Relaxed surfaces of HgS9Zn6Ga2Cl2 (Imm2)

Miller indices refer to the conventional cell with roughly a = 3.8 Å, b = 41.9 Å, c = 5.4 Å. A slab's termination, or an adsorbate's site, needn't be the most stable one. Unless it was free, the lattice is the bulk crystal's, which may come from another functional.

A (010) slab (2 Cl, 2 Ga, 1 Hg, 9 S and 6 Zn atoms), relaxed in r2SCAN+rVV10:
20
Lattice="3.7633 0 0 0 5.4373 0 0 0 32.9639" pbc="T T F"
Cl 0 4.072 7.055
S 1.882 1.301 8.711
Ga 0 5.402 8.72
Zn 1.882 2.637 10.584
S 0 4.044 10.634
S 1.882 1.35 12.546
Zn 0 5.436 12.508
S 0 4.039 14.347
Zn 1.882 2.7 14.441
S 1.882 1.621 16.482
Hg 0 5.352 16.482
Zn 1.882 2.7 18.523
S 0 4.039 18.617
S 1.882 1.35 20.418
Zn 0 5.436 20.456
S 0 4.044 22.33
Zn 1.882 2.637 22.38
Ga 0 5.402 24.244
S 1.882 1.301 24.253
Cl 0 4.072 25.909

A (010) slab (4 Cl, 4 Ga, 2 Hg, 18 S and 12 Zn atoms), relaxed in r2SCAN+rVV10 with the first 22 atoms held:
40
Lattice="3.7633 0 0 0 5.4373 0 0 0 53.7777" pbc="T T F"
S 1.882 1.624 16.482
Hg 0 5.355 16.482
Zn 1.882 2.703 18.523
S 0 4.041 18.617
S 1.882 1.352 20.417
Zn 0 0 20.456
S 0 4.046 22.33
Zn 1.882 2.639 22.377
Ga 0 5.407 24.246
S 1.882 1.302 24.25
Cl 0 4.049 25.894
Cl 1.882 1.331 27.884
Ga 1.882 2.688 29.532
S 0 4.021 29.528
S 1.882 1.327 31.447
Zn 0 5.358 31.4
Zn 1.882 2.719 33.322
S 0 4.071 33.361
S 1.882 1.323 35.161
Zn 0 5.421 35.255
Hg 1.882 2.637 37.296
S 0 4.342 37.296
Cl 0 4.072 7.055
S 1.882 1.301 8.711
Ga 0 5.402 8.72
Zn 1.882 2.637 10.584
S 0 4.044 10.634
S 1.882 1.35 12.546
Zn 0 5.436 12.508
S 0 4.039 14.347
Zn 1.882 2.7 14.441
Zn 0 5.418 39.337
S 1.882 1.32 39.431
S 0 4.069 41.232
Zn 1.882 2.717 41.27
S 1.882 1.325 43.143
Zn 0 5.356 43.194
Ga 1.882 2.683 45.058
S 0 4.019 45.067
Cl 1.882 1.354 46.723
